Relaxed structures from a DFT study of these cases:
- the reaction C3H9Si* + H2O → C3H10OSi + H* at a full inhibitor layer of (dimethylamino)trimethylsilane (bound by SiMe3(NMe2) + H* → SiC3H9* + C2H7N; 3.9 per nm²) on amorphous Ta2O5 with 4.7 OH per nm²
- the reaction C3H9OSi* + H2O → C3H10OSi + OH* at a full inhibitor layer of (dimethylamino)trimethylsilane (bound by SiMe3(NMe2) + H* → SiC3H9* + C2H7N; 3.9 per nm²) on amorphous Ta2O5 with 4.7 OH per nm²
- H2O adsorbed on a full inhibitor layer of (dimethylamino)trimethylsilane (bound by SiMe3(NMe2) + H* → SiC3H9* + C2H7N; 3.9 per nm²) on amorphous Ta2O5 with 4.7 OH per nm²

They can include metastable forms and reference structures, such as a clean host or a free molecule. Learned potentials proposed many of the starting structures, and made any amorphous part.

A slab (C12H44O66Si4Ta24), relaxed in r2SCAN+rVV10 with the first 49 atoms held:
150
Lattice="11.1278 0 0 -0.443 11.4116 0 0 0 32.5" pbc="T T F"
H 3.724 9.519 6
H 2.882 7.387 6.176
O 2.842 9.295 6.318
O 2.924 6.495 6.567
H 0.595 9.244 6.573
H 1.854 0.684 7.546
O 0.745 9.534 7.479
H 6.773 5.905 7.679
O 9.882 7.999 7.74
O 7.698 6.181 7.752
O 4.599 10.291 7.785
O 2.536 0.328 8.125
O 4.84 5.154 8.054
Ta 2.679 9.712 8.248
Ta 3.183 6.081 8.387
O 7.596 0.341 8.471
O 9.711 10.951 8.577
H 5.228 4.593 8.747
O 1.61 5.16 8.701
O 10.525 2.332 8.774
O 10.202 5.142 8.752
Ta 9.133 6.652 8.841
O 3.209 7.957 8.753
Ta 5.841 0.005 9.033
O 1.934 2.64 8.963
Ta 10.502 9.309 9.037
O 4.866 1.625 9.154
Ta 9.224 1.087 9.33
Ta 0.371 3.85 9.551
O 7.918 2.576 9.663
O 1.227 9.525 9.707
Ta 3.028 1.444 9.814
O 8.508 8.423 9.819
O 3.427 10.754 9.916
O -0.254 7.551 10.129
O 3.652 5.793 10.381
O 8.093 5.995 10.474
O 5.946 4.169 10.618
O 5.814 10.594 10.649
Ta 7.89 4.029 10.814
O 9.86 3.814 10.904
O 9.649 0.663 11.041
O 5.704 8.032 10.97
O 10.435 9.963 11.014
O 1.763 1.004 11.234
O 3.557 2.826 11.165
O 1.224 3.877 11.188
Ta 7.494 7.897 11.373
O 2.809 8.551 11.393
Ta 4.32 4.618 11.559
Ta 0.808 8.405 11.565
Ta 4.377 9.51 11.619
Ta -0.2 11.396 12.204
O 7.7 9.413 12.449
O 1.247 6.781 12.481
O 3.778 11.194 12.531
O -0.036 2.02 12.557
O 8.009 3.497 12.581
Ta 1.96 2.716 12.708
O 10.191 8.088 12.712
O 0.981 9.965 12.736
O 5.357 5.558 12.874
Ta 10.044 3.587 12.958
O 2.917 4.616 12.972
O 9.935 5.429 13.007
O 7.682 6.829 13.007
O 4.815 8.981 13.369
O 9.67 11.128 13.643
O 1.656 0.869 13.749
O 3.593 2.299 13.672
O 0.77 3.915 13.801
Ta 3.509 0.395 14.1
Ta 1.716 5.804 14.111
Ta 9.625 7.023 14.084
Ta 8.177 10.179 14.151
O 6.669 11.294 14.214
Ta 6.472 5.956 14.323
O 2.993 7.169 14.431
O 9.414 3.174 14.75
O 0.114 6.658 14.946
O 8.621 8.498 14.948
O 2.95 10.087 15.012
O 6.303 4.25 15.168
O 8.312 5.704 15.18
Ta 4.043 8.535 15.179
O 5.601 7.174 15.331
O 4.906 0.792 15.464
H 0.081 11.331 15.558
H -0.094 9.589 15.721
Ta 8.029 3.776 15.85
O 2.149 5.031 15.818
H 1.509 2.149 16.007
Ta 6.597 0.323 16.078
O 5.586 9.697 16.093
O 8.159 10.912 16.123
H 3.275 2.004 16.233
O 7.367 2.065 16.265
C -0.114 10.53 16.272
C 2.339 2.313 16.697
H 5.904 9.236 16.878
H 10.474 1.88 17.01
O 3.48 8.146 16.964
H 0.723 10.519 16.972
H 4.918 3.985 17.121
Si 2.468 4.121 17.151
Si 9.453 10.927 17.196
H 0.847 6.718 17.386
H 0.246 8.362 17.429
H 4.389 5.627 17.488
H 2.177 1.693 17.58
O 8.544 4.27 17.608
C 4.197 4.571 17.696
C 10.121 1.248 17.829
H 8.876 5.138 17.854
O 6.446 0.156 17.984
C 0.831 7.63 17.98
H 2.685 10.728 17.97
H 0.195 4.203 18.148
H 8.888 8.708 18.101
H 9.216 1.692 18.233
Si 2.548 8.268 18.321
C 1.213 4.345 18.523
C 9.029 9.702 18.534
H 10.889 1.275 18.609
H 4.444 2.117 18.702
H 4.377 4.392 18.757
C 2.487 10.069 18.82
H 0.312 7.427 18.922
H 1.257 5.295 19.049
H 8.099 9.99 19.029
H 1.516 10.341 19.243
H 1.396 3.551 19.253
H 9.811 9.629 19.293
Si 6.195 0.621 19.555
C 4.601 1.592 19.645
H 7.684 2.628 19.561
H 3.237 6.237 19.613
H 3.24 10.273 19.579
C 3.345 7.315 19.716
H 3.72 0.98 19.83
H 4.413 7.532 19.786
H 5.281 9.647 20.115
H 8.52 1.224 20.245
C 7.557 1.733 20.175
H 4.664 2.346 20.434
C 5.725 10.5 20.629
H 2.887 7.61 20.665
H 6.735 10.214 20.931
H 7.286 2.061 21.183
H 5.148 10.672 21.541
